Relaxed structures: YPt2Ge

Films of YPt2Ge were cut with (001) or (110) faces. Each has the bulk's composition, and bare surfaces. Indices refer to the conventional cell of the ordered crystal (Pnma). The in-plane lattice was held at the bulk's, and all atoms relaxed.

YPt2Ge (Pnma), relaxed in r2SCAN+SOC:
{"group": "Pnma", "cell": {"a": 7.362, "b": 7.045, "c": 5.603}, "sites": [["Ge", "4c", 0.1191, 0.25, 0.6392], ["Pt", "8d", 0.1865, 0.5516, 0.4173], ["Y", "4c", 0.0267, 0.75, 0.8583]]}

The (001) surface of YPt2Ge (Pnma), 8.3 Å film, relaxed in r2SCAN:
24
Lattice="7.3542 0 0 0 7.0528 0 0 0 20.0598" pbc="T T F"
Ge 4.446 1.763 6.462
Y 0.285 5.29 6.67
Pt 2.28 0.398 6.944
Pt 2.28 3.128 6.944
Pt 5.119 3.829 7.675
Pt 5.119 6.75 7.675
Y 7.225 1.763 7.94
Ge 2.96 5.29 7.883
Y 3.514 1.763 9.311
Ge 6.483 5.29 9.288
Pt 1.39 3.907 9.598
Pt 1.39 6.672 9.598
Pt 5.964 0.381 10.461
Pt 5.964 3.145 10.461
Y 3.84 5.29 10.749
Ge 0.871 1.763 10.772
Y 0.129 5.29 12.12
Ge 4.395 1.763 12.177
Pt 2.235 0.302 12.385
Pt 2.235 3.224 12.385
Pt 5.074 3.925 13.115
Pt 5.074 6.654 13.115
Y 7.069 1.763 13.39
Ge 2.908 5.29 13.598

The (001) surface of YPt2Ge (Pnma), 8.3 Å film, relaxed in PBEsol:
24
Lattice="7.314 0 0 0 7.0461 0 0 0 20.0598" pbc="T T F"
Ge 4.418 1.762 6.506
Y 0.286 5.285 6.726
Pt 2.267 0.409 6.989
Pt 2.267 3.114 6.989
Pt 5.085 3.829 7.731
Pt 5.085 6.74 7.731
Ge 2.957 5.285 7.883
Y 7.176 1.762 7.96
Y 3.494 1.762 9.338
Ge 6.461 5.285 9.314
Pt 1.38 3.911 9.592
Pt 1.38 6.658 9.592
Pt 5.934 0.388 10.468
Pt 5.934 3.135 10.468
Ge 0.853 1.762 10.745
Y 3.82 5.285 10.722
Y 0.138 5.285 12.1
Ge 4.357 1.762 12.177
Pt 2.229 0.306 12.329
Pt 2.229 3.217 12.329
Pt 5.047 3.932 13.07
Pt 5.047 6.637 13.07
Y 7.028 1.762 13.334
Ge 2.896 5.285 13.554

The (001) surface of YPt2Ge (Pnma), 8.3 Å film, relaxed in r2SCAN+SOC:
24
Lattice="7.3598 0 0 0 7.0456 0 0 0 20.0598" pbc="T T F"
Ge 4.445 1.761 6.486
Y 0.279 5.284 6.668
Pt 2.282 0.404 6.956
Pt 2.282 3.119 6.956
Pt 5.11 3.834 7.689
Pt 5.11 6.734 7.689
Y 7.222 1.761 7.944
Ge 2.952 5.284 7.868
Y 3.509 1.761 9.328
Ge 6.494 5.284 9.289
Pt 1.39 3.906 9.598
Pt 1.39 6.662 9.598
Pt 5.97 0.383 10.461
Pt 5.97 3.14 10.461
Y 3.851 5.284 10.732
Ge 0.866 1.761 10.771
Y 0.137 5.284 12.116
Ge 4.408 1.761 12.191
Pt 2.25 0.312 12.371
Pt 2.25 3.211 12.371
Pt 5.078 3.927 13.104
Pt 5.078 6.642 13.104
Y 7.081 1.761 13.392
Ge 2.915 5.284 13.574

The (110) surface of YPt2Ge (Pnma), 7.6 Å film, relaxed in r2SCAN:
24
Lattice="10.1896 0 0 0 5.6209 0 0 0 19.2598" pbc="T T F"
Ge 7.045 0.799 6.306
Pt 8.893 2.362 6.804
Pt 4.668 0.312 6.988
Y 1.545 0.781 7.086
Y 6.295 3.625 7.138
Pt 3.086 3.719 7.217
Pt 8.926 5.207 7.308
Ge 0.675 3.594 7.647
Ge 4.278 2 8.671
Pt 6.359 0.27 9.302
Y 8.885 1.965 9.503
Pt 1.899 2.21 9.565
Pt 0.353 5.021 9.695
Y 3.557 4.776 9.756
Pt 6.082 3.081 9.958
Ge 8.163 4.81 10.589
Ge 1.576 0.784 11.613
Pt 9.356 0.908 12.043
Pt 3.516 2.397 11.951
Y 6.146 0.814 12.122
Y 0.706 3.591 12.174
Pt 7.773 3.123 12.272
Pt 3.548 5.173 12.456
Ge 5.396 3.609 12.954

The (110) surface of YPt2Ge (Pnma), 7.6 Å film, relaxed in PBEsol:
24
Lattice="10.1558 0 0 0 5.5281 0 0 0 19.2598" pbc="T T F"
Ge 6.915 0.7 6.446
Pt 8.77 2.255 6.749
Pt 4.472 0.349 7.118
Y 1.506 0.765 7.135
Y 6.117 3.497 7.197
Pt 3.027 3.575 7.327
Ge 0.586 3.537 7.524
Pt 8.707 5.031 7.658
Ge 4.216 2.017 8.931
Pt 6.334 0.402 9.154
Y 8.863 2.029 9.453
Pt 1.691 2.244 9.6
Pt 0.554 5.008 9.66
Y 3.537 4.793 9.807
Pt 6.066 3.166 10.106
Ge 8.184 4.781 10.329
Pt 3.693 2.267 11.602
Ge 1.659 0.773 11.735
Pt 9.373 0.811 11.933
Y 6.283 0.733 12.063
Pt 7.928 3.113 12.142
Y 0.738 3.529 12.125
Pt 3.63 5.019 12.511
Ge 5.485 3.464 12.814

The (110) surface of YPt2Ge (Pnma), 7.6 Å film, relaxed in r2SCAN+SOC:
24
Lattice="10.1885 0 0 0 5.6054 0 0 0 19.2598" pbc="T T F"
Ge 7.044 0.785 6.331
Pt 8.898 2.349 6.802
Pt 4.662 0.311 7
Y 1.555 0.783 7.079
Y 6.292 3.602 7.145
Pt 3.085 3.708 7.215
Pt 8.919 5.185 7.335
Ge 0.678 3.587 7.645
Ge 4.271 2.004 8.68
Pt 6.37 0.264 9.279
Y 8.885 1.974 9.503
Pt 1.894 2.218 9.566
Pt 0.358 5.02 9.694
Y 3.555 4.777 9.757
Pt 6.07 3.067 9.981
Ge 8.169 4.806 10.58
Ge 1.573 0.784 11.615
Pt 3.521 2.382 11.924
Pt 9.354 0.906 12.045
Y 6.148 0.799 12.115
Y 0.696 3.586 12.181
Pt 7.778 3.114 12.26
Pt 3.542 5.152 12.458
Ge 5.396 3.588 12.929
